Relaxed structures from a DFT study of interstitial H in amorphous In-Ga-Zn oxide (In:Ga:Zn = 3:1:2)

They can include metastable forms and reference structures, such as a clean host or a free molecule. Learned potentials proposed many of the starting structures, and made any amorphous part.

A periodic cell (Ga12HIn36O96Zn24, charge +1), relaxed in HSE06:
169
Lattice="12.8724 0 0 0 12.8724 0 0 0 12.8724" pbc="T T T"
O 8.277 9.341 0.07
O 0.847 2.931 0.192
O 8.863 5.085 0.213
O 4.521 2.261 0.334
In 1.732 7.547 0.392
Zn 7.978 11.303 0.394
In 11.449 11.96 0.536
Zn 2.371 1.746 0.589
O 3.547 10.527 0.664
Ga 11.882 2.583 0.924
O 11.877 4.763 0.992
Ga 7.107 5.281 1.062
In 5.755 0.823 1.156
Zn 8.447 2.433 1.227
O 7.564 7.031 1.398
Ga 11.899 8.735 1.373
O 12.108 0.754 1.507
Ga 4.83 7.418 1.484
O 10.471 7.571 1.531
Ga 0.873 4.536 1.643
In 4.561 3.924 1.723
Zn 10.106 4.902 1.745
O 3.069 7.253 1.827
In 1.832 11 1.774
O 10.178 2.849 1.986
O 7.064 3.699 1.955
O 0.831 8.959 2.039
In 7.492 8.996 2.035
O 7.057 11.006 2.026
O 2.245 0.467 2.1
O 11.371 10.375 2.056
Zn 4.79 10.655 2.11
O 2.548 3.86 2.218
O 5.415 5.787 2.224
O 7.497 1.094 2.278
O 5.479 8.781 2.546
O 12.738 3.013 2.72
O 5.062 12.517 2.74
O 0.816 6.015 2.983
O 4.939 2.41 3.156
In 0.482 0.962 3.274
O 9.358 5.437 3.393
In 1.964 7.907 3.499
O 3.215 10.067 3.464
Ga 10.986 2.85 3.645
In 9.845 7.386 3.612
In 7.13 12.393 3.625
In 3.647 0.866 3.665
O 0.808 11.642 3.688
In 6.945 2.705 3.78
O 8.578 8.97 3.785
In 12.227 10.026 4.11
Zn 2.5 3.864 4.218
Zn 5.729 5.815 4.202
O 11.69 7.919 4.255
O 8.931 11.787 4.53
O 11.622 1.332 4.588
O 9.052 2.683 4.627
In 4.927 8.961 4.593
O 2.101 1.938 4.696
O 4.158 4.758 4.808
In 12.704 5.829 4.766
O 3.497 7.413 4.775
O 6.367 10.691 4.851
O 11.375 4.159 4.961
O 6.906 4.367 5.148
O 6.281 7.433 5.095
O 1.038 9.079 5.107
Ga 8.171 10.216 5.059
O 6.918 1.029 5.159
In 2.299 10.83 5.226
Zn 10.528 12.647 5.152
In 9.082 4.719 5.356
O 3.552 12.603 5.48
O 1.676 5.065 5.696
O 9.301 6.803 5.79
O 11.511 11.101 5.795
Ga 3.261 6.062 6.008
Ga 8.318 1.751 6.121
Zn 5.254 3.874 6.179
O 4.069 10.004 6.231
Zn 5.187 11.649 6.175
In 11.331 2.521 6.505
O 9.867 0.937 6.686
In 2.818 1.41 6.689
O 12.653 6.592 6.726
In 7.569 7.519 6.666
O 8.424 9.639 6.792
O 4.753 2.195 6.901
Zn 10.805 7.141 6.92
O 9.675 3.866 7.194
In 0.681 8.537 7.187
Zn 10.258 10.328 7.195
O 0.183 1.02 7.336
O 4.471 5.376 7.344
O 1.433 10.721 7.25
O 2.566 7.418 7.428
Zn 0.95 5.195 7.604
Zn 4.142 8.697 7.613
O 11.428 8.88 7.662
O 7.548 2.284 7.758
O 12.484 3.738 7.788
O 6.123 11.975 7.833
In 12.707 11.895 7.89
O 2.301 2.981 8.007
O 6.117 8.389 7.958
O 7.429 5.824 8.093
In 5.843 1.147 8.279
O 3.142 0.316 8.495
Ga 0.648 2.365 8.52
O 10.756 11.754 8.491
Zn 9.688 0.698 8.615
Ga 7.604 3.972 8.603
Zn 5.661 6.493 8.589
In 7.044 10.267 8.614
O 10.307 6.484 8.708
In 3.733 4.357 9.044
In 10.817 4.38 9.013
In 2.794 11.208 9.002
O 10.788 2.162 9.261
O 3.487 9.277 9.335
O 1.823 5.337 9.405
O 5.92 3.814 9.484
O 0.477 8.244 9.457
In 2.447 7.37 9.669
In 11.149 8.173 9.681
O 8.741 9.719 9.701
Zn 8.667 6.343 9.809
O 0.856 11.385 9.821
O 8.537 12.764 9.904
O 8.86 4.318 9.955
O 4.368 6.36 10.003
Zn 3.267 1.366 10.17
O 5.351 1.156 10.293
O 0.555 2.094 10.317
In 10.007 11.324 10.488
O 12.182 4.67 10.632
O 6.056 10.242 10.575
Ga 11.613 1.764 10.834
O 3.34 3.263 10.786
O 11.317 9.81 10.938
O 3.697 11.56 10.898
Zn 5.552 12.149 10.938
O 7.489 7.131 11.086
In 1.291 3.995 11.196
Zn 7.489 9.098 11.168
In 0.493 9.697 11.17
O 10.374 6.958 11.291
O 11.728 12.862 11.311
In 5.622 3.031 11.445
Zn 0.767 12.622 11.366
Zn 5.635 6.483 11.496
Zn 8.156 0.649 11.585
O 2.282 8.545 11.554
In 4.134 9.649 11.64
O 2.444 0.575 11.834
Zn 9.17 3.669 11.755
H 3.01 12.605 11.752
O 7.689 2.392 12.221
O 10.781 2.583 12.233
In 11.981 5.99 12.202
O 9.538 12.066 12.518
O 6.608 12.577 12.509
O 5.771 4.841 12.609
O 5.026 7.966 12.613
O 1.276 5.57 12.743
O 12.638 8.028 12.658
In 9.022 7.314 12.787
O 0.532 11.139 12.858

A periodic cell (Ga12HIn36O96Zn24, charge -1), relaxed in r2SCAN:
169
Lattice="12.8724 0 0 0 12.8724 0 0 0 12.8724" pbc="T T T"
O 8.271 9.327 0.032
O 0.645 3.016 0.175
O 4.716 2.129 0.265
O 8.895 5.085 0.268
In 2.56 11.948 0.281
Zn 8.137 11.268 0.442
In 11.596 11.928 0.402
In 1.676 7.579 0.483
Zn 2.356 2.043 0.646
O 3.887 10.467 0.556
Ga 11.826 2.466 0.96
O 11.877 5.004 1.142
Ga 7.139 5.236 1.093
In 5.835 0.671 1.212
Zn 8.452 2.334 1.24
O 7.384 7.033 1.247
Ga 11.841 8.733 1.347
O 12.14 0.685 1.503
Ga 4.862 7.369 1.482
In 4.701 3.8 1.624
Ga 0.846 4.468 1.594
O 10.327 7.706 1.605
O 2.642 3.615 1.848
Zn 10.116 4.902 1.836
O 3.091 7.317 1.877
O 11.553 10.456 1.938
O 2.335 0.494 1.96
O 10.161 2.828 2.007
O 7.074 3.628 1.951
In 7.478 8.944 2.047
O 7.415 10.968 2.126
O 5.398 5.709 2.232
O 0.54 8.324 2.231
Zn 4.537 10.503 2.325
O 7.559 0.994 2.358
O 5.468 8.736 2.585
O 12.688 2.936 2.711
O 5.071 12.344 2.75
O 4.984 2.283 3.103
O 1.229 5.366 3.228
In 0.528 0.919 3.282
O 9.222 5.452 3.397
In 3.66 0.778 3.637
In 2.066 8.067 3.581
Ga 10.949 2.76 3.687
In 9.956 7.379 3.722
O 3.273 9.899 3.686
In 6.955 2.591 3.789
In 7.168 12.205 3.758
O 8.191 8.553 3.932
Zn 2.46 3.921 3.995
H 11.749 6.767 4.028
In 12.251 10.34 4.121
O 0.827 11.859 4.075
Zn 5.678 5.736 4.186
O 9.08 11.716 4.525
O 11.632 1.295 4.619
O 2.137 1.977 4.589
O 10.617 9.191 4.625
O 9.029 2.62 4.654
In 5.023 8.925 4.728
O 4.092 4.683 4.765
In 12.814 5.541 4.859
O 3.463 7.387 4.899
Ga 8.874 9.953 4.9
O 6.358 10.622 4.916
O 11.306 4.025 5.059
O 6.869 4.283 5.126
O 0.874 9.099 5.1
O 6.913 0.914 5.2
Zn 10.561 12.669 5.219
O 6.098 7.22 5.303
In 2.305 10.845 5.304
In 9.033 4.687 5.358
O 3.585 12.617 5.51
O 9.367 6.743 5.834
O 1.685 4.955 5.942
Ga 3.244 5.98 6.04
O 11.652 11.313 6.046
Ga 8.286 1.673 6.15
Zn 5.229 3.849 6.151
Zn 5.241 11.615 6.171
O 4.059 10.012 6.373
In 11.341 2.46 6.586
In 7.618 7.569 6.6
O 9.865 0.932 6.733
In 2.82 1.438 6.656
O 12.653 6.62 6.742
O 8.53 9.63 6.757
O 4.77 2.174 6.86
Zn 10.827 7.185 6.962
In 0.688 8.557 7.218
O 0.226 1.103 7.323
O 9.482 3.897 7.292
O 4.475 5.316 7.343
Zn 10.309 10.384 7.252
O 1.484 10.683 7.296
O 2.558 7.399 7.52
Zn 0.926 5.3 7.735
Zn 4.171 8.63 7.66
O 11.44 8.912 7.734
O 7.56 2.145 7.81
O 12.449 3.791 7.83
In 12.712 11.94 7.825
O 6.116 11.953 7.864
O 2.349 2.981 8.024
O 6.169 8.392 7.963
O 7.435 5.808 8.055
In 5.764 1.111 8.309
O 3.262 0.352 8.538
Ga 0.691 2.442 8.518
Ga 7.719 3.923 8.501
Zn 5.677 6.47 8.52
In 7.143 10.27 8.532
O 10.748 11.828 8.557
Zn 9.578 0.71 8.654
O 10.286 6.516 8.731
In 2.867 11.216 8.969
In 3.783 4.297 9.074
In 10.784 4.433 9.051
O 10.704 2.194 9.246
O 5.973 3.721 9.431
O 3.527 9.253 9.388
O 1.83 5.304 9.484
O 0.472 8.235 9.493
Zn 8.589 6.354 9.723
In 2.45 7.342 9.737
In 11.047 8.255 9.741
O 8.834 9.65 9.678
O 0.882 11.474 9.723
O 8.442 12.697 9.899
O 8.831 4.339 9.995
O 4.411 6.323 9.976
O 0.503 2.106 10.299
O 5.393 1.071 10.358
Zn 3.352 1.221 10.388
O 6.102 10.225 10.502
In 10.017 11.354 10.486
O 12.15 4.65 10.674
Ga 11.541 1.841 10.824
O 3.353 3.221 10.83
O 7.483 7.128 11.046
O 11.344 9.884 11.013
O 3.645 11.538 10.97
Zn 5.563 12.074 10.995
Zn 0.768 0.003 11.057
Zn 7.528 9.098 11.129
In 0.547 9.723 11.086
In 1.299 4 11.208
O 11.717 0.058 11.25
O 10.369 6.971 11.316
In 5.735 2.96 11.42
Zn 5.677 6.405 11.478
In 4.245 9.517 11.51
Zn 8.168 0.591 11.604
O 2.305 8.526 11.604
Zn 9.155 3.7 11.786
O 2.288 0.788 11.985
O 7.756 2.342 12.232
In 11.994 6.027 12.221
O 10.733 2.593 12.272
O 9.6 12.109 12.492
O 6.683 12.456 12.536
O 5.841 4.774 12.593
O 5.011 7.851 12.583
O 12.609 8.102 12.607
O 0.681 11.218 12.602
O 1.282 5.592 12.745
In 8.986 7.295 12.784

A periodic cell (Ga12HIn36O96Zn24, charge -1), relaxed in HSE06:
169
Lattice="12.8724 0 0 0 12.8724 0 0 0 12.8724" pbc="T T T"
O 8.253 9.308 0.036
O 0.637 3.016 0.174
O 4.769 2.124 0.272
O 8.888 5.084 0.268
In 2.534 11.95 0.301
Zn 8.136 11.247 0.435
In 11.6 11.925 0.414
In 1.67 7.559 0.475
Zn 2.332 2.035 0.65
O 3.888 10.505 0.551
Ga 11.826 2.453 0.97
O 11.881 4.996 1.145
Ga 7.13 5.239 1.082
In 5.858 0.644 1.191
Zn 8.441 2.349 1.256
O 7.403 7.027 1.264
Ga 11.857 8.724 1.357
O 12.138 0.673 1.51
Ga 4.847 7.368 1.481
In 4.712 3.785 1.625
Ga 0.847 4.452 1.588
O 10.342 7.701 1.603
O 2.659 3.609 1.823
Zn 10.111 4.887 1.827
O 3.08 7.336 1.872
O 11.585 10.448 1.943
O 2.32 0.49 1.972
O 10.163 2.821 2.014
O 7.075 3.644 1.968
In 7.456 8.946 2.044
O 7.375 10.972 2.111
O 5.386 5.707 2.217
O 0.555 8.295 2.223
Zn 4.55 10.523 2.321
O 7.544 0.999 2.36
O 5.455 8.735 2.579
O 12.684 2.908 2.709
O 5.062 12.379 2.732
O 4.97 2.323 3.147
O 1.216 5.315 3.227
In 0.519 0.912 3.293
O 9.269 5.447 3.416
In 3.66 0.798 3.627
In 2.084 8.118 3.568
Ga 10.952 2.757 3.69
In 9.961 7.374 3.708
O 3.274 9.928 3.684
In 6.949 2.589 3.794
In 7.18 12.201 3.755
O 8.223 8.574 3.897
Zn 2.468 3.916 3.994
H 11.761 6.773 4.048
In 12.254 10.346 4.139
O 0.813 11.865 4.094
Zn 5.681 5.737 4.18
O 9.09 11.699 4.496
O 11.622 1.289 4.62
O 2.143 1.972 4.598
O 10.644 9.171 4.61
O 9.029 2.639 4.657
In 5.013 8.94 4.723
O 4.089 4.705 4.775
In 12.818 5.534 4.851
O 3.448 7.411 4.901
Ga 8.925 9.94 4.889
O 6.313 10.649 4.885
O 11.328 4.013 5.06
O 6.87 4.28 5.126
O 0.884 9.118 5.092
O 6.949 0.918 5.191
Zn 10.542 12.67 5.24
O 6.109 7.248 5.271
In 2.304 10.862 5.307
In 9.033 4.692 5.361
O 3.575 12.632 5.496
O 9.348 6.747 5.839
O 1.685 4.973 5.938
Ga 3.24 5.991 6.031
O 11.626 11.301 6.053
Ga 8.293 1.71 6.157
Zn 5.218 3.853 6.153
Zn 5.23 11.627 6.165
O 4.05 10.023 6.36
In 11.354 2.462 6.573
In 7.606 7.584 6.586
O 9.864 0.958 6.739
In 2.846 1.44 6.66
O 12.655 6.622 6.729
O 8.528 9.621 6.73
O 4.781 2.169 6.877
Zn 10.823 7.167 6.961
In 0.688 8.55 7.197
O 0.179 1.095 7.342
O 9.488 3.902 7.286
Zn 10.301 10.351 7.291
O 1.47 10.681 7.292
O 4.458 5.318 7.351
O 2.546 7.412 7.52
Zn 0.922 5.295 7.728
Zn 4.145 8.657 7.658
O 11.453 8.888 7.744
O 7.543 2.185 7.796
O 12.447 3.779 7.832
In 12.704 11.929 7.817
O 6.153 8.398 7.942
O 6.113 11.963 7.861
O 2.344 2.972 8.016
O 7.44 5.823 8.062
In 5.793 1.118 8.31
O 3.212 0.343 8.536
Ga 0.689 2.429 8.515
Ga 7.718 3.944 8.51
Zn 5.675 6.469 8.513
In 7.094 10.268 8.536
O 10.76 11.813 8.567
Zn 9.638 0.701 8.662
O 10.316 6.495 8.745
In 2.838 11.219 8.983
In 3.773 4.307 9.084
In 10.791 4.412 9.054
O 10.713 2.205 9.278
O 3.501 9.264 9.389
O 5.973 3.739 9.453
O 1.835 5.312 9.482
O 0.488 8.225 9.501
Zn 8.609 6.352 9.733
In 2.457 7.345 9.73
In 11.146 8.179 9.745
O 8.766 9.7 9.664
O 0.865 11.458 9.724
O 8.486 12.722 9.908
O 8.842 4.338 9.991
O 4.409 6.333 9.972
O 5.388 1.078 10.34
O 0.509 2.113 10.297
Zn 3.345 1.23 10.383
O 6.066 10.21 10.51
In 10.004 11.319 10.479
O 12.158 4.668 10.673
Ga 11.559 1.841 10.843
O 3.334 3.227 10.823
O 11.346 9.851 10.953
O 3.634 11.535 10.962
Zn 5.546 12.073 10.992
O 7.492 7.125 11.053
Zn 7.51 9.093 11.126
In 0.543 9.72 11.092
Zn 0.767 12.861 11.059
In 1.291 4.006 11.203
O 11.726 0.065 11.278
O 10.377 6.966 11.334
In 5.754 2.956 11.422
Zn 5.674 6.412 11.482
In 4.222 9.525 11.52
Zn 8.197 0.586 11.613
O 2.296 8.522 11.608
Zn 9.16 3.699 11.785
O 2.291 0.773 11.993
O 7.769 2.339 12.235
In 11.99 6.013 12.238
O 10.746 2.6 12.281
O 9.623 12.057 12.491
O 6.699 12.452 12.514
O 5.846 4.769 12.586
O 5 7.857 12.586
O 12.609 8.093 12.609
O 0.675 11.206 12.605
O 1.275 5.583 12.745
In 8.989 7.297 12.791

A periodic cell (Ga12HIn36O96Zn24, charge -1), relaxed in r2SCAN:
169
Lattice="12.8724 0 0 0 12.8724 0 0 0 12.8724" pbc="T T T"
O 8.302 9.363 0.047
O 0.7 3.062 0.184
O 4.662 2.204 0.279
O 8.897 5.106 0.251
In 2.531 11.972 0.283
In 11.568 12.016 0.322
Zn 8.135 11.319 0.439
In 1.668 7.645 0.474
O 3.886 10.515 0.556
Zn 2.383 2.085 0.664
Ga 11.854 2.553 0.947
O 11.875 4.947 1.093
Ga 7.152 5.296 1.095
In 5.799 0.75 1.204
Zn 8.463 2.402 1.201
O 7.477 7.072 1.304
Ga 11.826 8.798 1.286
O 12.166 0.749 1.444
Ga 4.854 7.43 1.502
In 4.691 3.881 1.647
Ga 0.866 4.535 1.612
O 10.384 7.673 1.588
O 11.451 10.52 1.724
Zn 10.12 4.928 1.819
O 2.634 3.679 1.926
O 7.075 3.682 1.936
O 3.081 7.338 1.869
O 2.342 0.528 1.968
O 10.17 2.85 1.996
In 7.526 8.999 2.054
O 7.406 11.027 2.126
O 5.42 5.78 2.245
O 0.564 8.525 2.186
O 7.555 1.076 2.311
Zn 4.525 10.541 2.326
O 5.51 8.786 2.59
O 12.708 2.968 2.73
O 5.074 12.39 2.759
O 4.999 2.316 3.078
O 1.176 5.512 3.245
In 0.513 0.912 3.252
O 9.239 5.454 3.387
In 3.659 0.834 3.645
In 1.979 7.953 3.581
Ga 10.958 2.769 3.674
In 9.947 7.385 3.701
O 3.274 9.876 3.668
In 7.162 12.355 3.676
In 6.967 2.678 3.775
O 8.433 8.778 3.904
Zn 2.449 3.974 4.039
H 10.776 9.471 3.995
O 0.817 11.836 4.041
In 12.306 10.266 4.081
Zn 5.696 5.789 4.213
O 11.605 1.26 4.576
O 2.132 1.991 4.61
O 9.02 2.64 4.641
O 11.693 7.213 4.689
In 4.938 8.899 4.703
O 8.952 11.749 4.651
O 4.132 4.697 4.767
O 3.458 7.344 4.867
O 6.38 10.65 4.891
In 12.82 5.546 4.964
O 11.312 4.006 5.071
O 6.881 4.335 5.139
O 0.952 9.102 5.118
Ga 8.189 10.15 5.075
O 6.87 0.983 5.173
O 6.195 7.331 5.235
Zn 10.545 12.617 5.193
In 2.312 10.846 5.277
In 9.059 4.713 5.36
O 3.591 12.629 5.497
O 9.26 6.767 5.838
O 1.741 4.904 5.919
O 11.616 11.236 5.996
Ga 8.28 1.686 6.131
Ga 3.264 5.986 6.076
Zn 5.25 3.849 6.152
Zn 5.212 11.658 6.18
O 4.099 10.023 6.345
In 11.35 2.413 6.562
O 9.854 0.924 6.704
In 2.811 1.452 6.665
Zn 10.94 7.163 6.733
In 7.59 7.506 6.728
O 8.441 9.639 6.836
O 4.75 2.206 6.908
O 12.778 6.522 6.995
In 0.725 8.504 7.202
Zn 10.261 10.356 7.204
O 0.22 1.047 7.312
O 9.458 3.904 7.29
O 1.503 10.681 7.278
O 4.503 5.311 7.363
O 2.644 7.397 7.51
O 11.449 8.898 7.617
Zn 4.193 8.663 7.669
O 7.559 2.149 7.797
O 12.445 3.723 7.811
Zn 1.011 5.15 7.781
In 12.68 11.874 7.79
O 6.116 11.977 7.839
O 2.302 2.994 8.036
O 6.146 8.389 8.027
O 7.409 5.806 8.12
In 5.775 1.133 8.336
O 3.256 0.37 8.538
Ga 0.663 2.37 8.528
Ga 7.747 3.925 8.503
O 10.706 11.8 8.508
Zn 9.565 0.703 8.631
Zn 5.664 6.466 8.602
O 10.269 6.531 8.623
In 7.093 10.305 8.601
In 10.806 4.468 8.996
In 2.84 11.236 8.964
In 3.807 4.274 9.079
O 10.687 2.191 9.223
O 5.988 3.711 9.44
O 3.524 9.281 9.385
O 1.888 5.299 9.522
O 0.502 8.258 9.461
In 11.111 8.197 9.626
In 2.466 7.349 9.731
O 8.769 9.658 9.696
O 0.856 11.492 9.692
Zn 8.645 6.372 9.759
O 8.392 12.693 9.848
O 8.866 4.353 9.983
O 4.404 6.327 10.03
O 0.489 2.103 10.315
O 5.388 1.087 10.379
Zn 3.35 1.217 10.403
In 9.975 11.326 10.445
O 12.179 4.68 10.63
O 6.078 10.251 10.555
Ga 11.514 1.845 10.803
O 3.37 3.217 10.834
O 11.332 9.848 10.881
Zn 0.767 0.018 11.038
O 3.616 11.567 10.963
Zn 5.526 12.1 11.04
O 7.496 7.138 11.072
In 0.525 9.743 11.058
O 11.696 0.055 11.193
In 1.312 4.012 11.212
Zn 7.508 9.105 11.168
O 10.368 6.957 11.258
In 5.721 2.997 11.433
Zn 5.684 6.445 11.51
In 4.225 9.547 11.517
Zn 8.134 0.61 11.556
O 2.303 8.554 11.59
Zn 9.166 3.722 11.768
O 2.278 0.815 11.996
O 7.746 2.369 12.205
In 12.001 6.036 12.196
O 10.751 2.625 12.257
O 9.547 12.163 12.413
O 0.679 11.257 12.542
O 5.832 4.816 12.617
O 5.043 7.909 12.609
O 12.601 8.108 12.57
O 6.654 12.508 12.556
O 1.285 5.637 12.766
In 9.029 7.325 12.774

A periodic cell (Ga12HIn36O96Zn24, charge -1), relaxed in HSE06:
169
Lattice="12.8724 0 0 0 12.8724 0 0 0 12.8724" pbc="T T T"
O 8.278 9.343 0.057
O 0.683 3.054 0.177
O 4.715 2.196 0.275
O 8.888 5.103 0.252
In 2.52 11.971 0.285
In 11.565 12.005 0.306
Zn 8.135 11.298 0.437
In 1.659 7.609 0.467
O 3.893 10.545 0.555
Zn 2.361 2.073 0.663
Ga 11.85 2.52 0.953
O 11.879 4.953 1.098
Ga 7.144 5.294 1.086
In 5.82 0.733 1.191
Zn 8.455 2.415 1.212
O 7.488 7.064 1.327
Ga 11.833 8.784 1.289
O 12.161 0.72 1.442
Ga 4.849 7.428 1.502
In 4.7 3.864 1.637
Ga 0.86 4.505 1.601
O 10.389 7.661 1.59
O 11.437 10.501 1.656
Zn 10.117 4.914 1.808
O 2.651 3.662 1.886
O 3.078 7.368 1.865
O 2.332 0.513 1.977
O 10.174 2.842 2.001
O 7.077 3.694 1.953
In 7.521 8.995 2.062
O 7.393 11.023 2.127
O 5.404 5.773 2.231
O 0.574 8.472 2.168
O 7.547 1.08 2.312
Zn 4.555 10.559 2.318
O 5.508 8.786 2.59
O 12.703 2.922 2.718
O 5.084 12.417 2.755
O 4.995 2.338 3.099
In 0.502 0.888 3.247
O 1.159 5.42 3.243
O 9.278 5.442 3.404
In 3.661 0.85 3.633
In 2.028 8.068 3.561
Ga 10.965 2.768 3.674
In 9.948 7.371 3.691
O 3.289 9.915 3.674
In 7.181 12.361 3.672
In 6.963 2.676 3.779
O 8.469 8.791 3.885
H 10.799 9.517 3.908
Zn 2.44 3.972 4.037
O 0.807 11.836 4.074
Zn 5.694 5.781 4.206
In 12.304 10.274 4.174
O 11.603 1.251 4.572
O 2.149 1.984 4.621
O 9.025 2.66 4.639
O 8.954 11.741 4.643
O 11.676 7.22 4.693
In 4.946 8.905 4.702
O 4.12 4.717 4.779
In 12.822 5.569 4.946
O 3.446 7.374 4.867
O 6.389 10.652 4.88
O 11.339 3.997 5.07
O 6.876 4.325 5.139
O 0.968 9.124 5.128
Ga 8.193 10.146 5.069
O 6.913 0.991 5.167
O 6.201 7.341 5.214
Zn 10.527 12.623 5.22
In 2.325 10.872 5.295
In 9.058 4.715 5.362
O 3.602 12.641 5.484
O 9.245 6.763 5.845
O 1.729 4.934 5.92
O 11.595 11.236 6.027
Ga 8.297 1.731 6.139
Ga 3.253 6 6.064
Zn 5.232 3.854 6.159
Zn 5.223 11.663 6.169
O 4.106 10.032 6.327
In 11.4 2.401 6.531
O 9.868 0.965 6.71
In 2.848 1.453 6.667
Zn 10.931 7.159 6.736
In 7.575 7.505 6.718
O 8.43 9.63 6.827
O 4.773 2.192 6.921
O 12.778 6.537 6.983
In 0.727 8.5 7.204
O 0.182 1.041 7.331
O 9.435 3.924 7.289
Zn 10.248 10.333 7.251
O 1.495 10.688 7.28
O 4.48 5.315 7.37
O 2.635 7.412 7.513
O 11.457 8.886 7.631
Zn 4.166 8.691 7.67
O 7.553 2.18 7.791
O 12.443 3.712 7.811
Zn 0.998 5.157 7.774
In 12.675 11.87 7.804
O 6.11 11.977 7.843
O 2.307 2.987 8.023
O 6.126 8.392 8.002
O 7.408 5.83 8.131
In 5.815 1.134 8.337
O 3.2 0.361 8.538
Ga 0.672 2.367 8.522
Ga 7.749 3.949 8.504
O 10.711 11.799 8.521
Zn 9.609 0.713 8.639
Zn 5.653 6.466 8.593
O 10.296 6.513 8.644
In 7.047 10.29 8.601
In 10.803 4.445 8.993
In 2.812 11.24 8.987
In 3.796 4.287 9.09
O 10.692 2.21 9.257
O 3.498 9.293 9.389
O 5.986 3.733 9.456
O 1.887 5.306 9.518
O 0.516 8.252 9.467
In 11.177 8.142 9.631
In 2.47 7.352 9.729
O 8.711 9.695 9.692
O 0.839 11.475 9.697
Zn 8.661 6.37 9.776
O 8.419 12.721 9.847
O 8.871 4.356 9.981
O 4.399 6.338 10.03
O 0.499 2.11 10.308
O 5.384 1.092 10.357
Zn 3.346 1.234 10.393
In 9.953 11.303 10.433
O 12.18 4.69 10.629
O 6.045 10.236 10.558
Ga 11.535 1.854 10.818
O 3.352 3.227 10.828
O 11.33 9.829 10.827
Zn 0.767 0.005 11.043
O 3.607 11.56 10.964
Zn 5.513 12.098 11.038
O 7.5 7.135 11.085
In 0.513 9.731 11.07
O 11.706 0.069 11.212
In 1.302 4.017 11.206
Zn 7.486 9.1 11.171
O 10.37 6.958 11.278
In 5.741 2.992 11.429
Zn 5.678 6.447 11.515
In 4.203 9.55 11.529
Zn 8.153 0.601 11.565
O 2.295 8.542 11.596
Zn 9.169 3.719 11.764
O 2.286 0.804 11.999
O 7.755 2.366 12.206
In 11.993 6.02 12.207
O 10.759 2.628 12.265
O 9.55 12.129 12.396
O 0.688 11.248 12.532
O 6.66 12.5 12.545
O 5.836 4.808 12.613
O 5.033 7.912 12.612
O 12.601 8.09 12.565
O 1.281 5.619 12.761
In 9.026 7.324 12.786
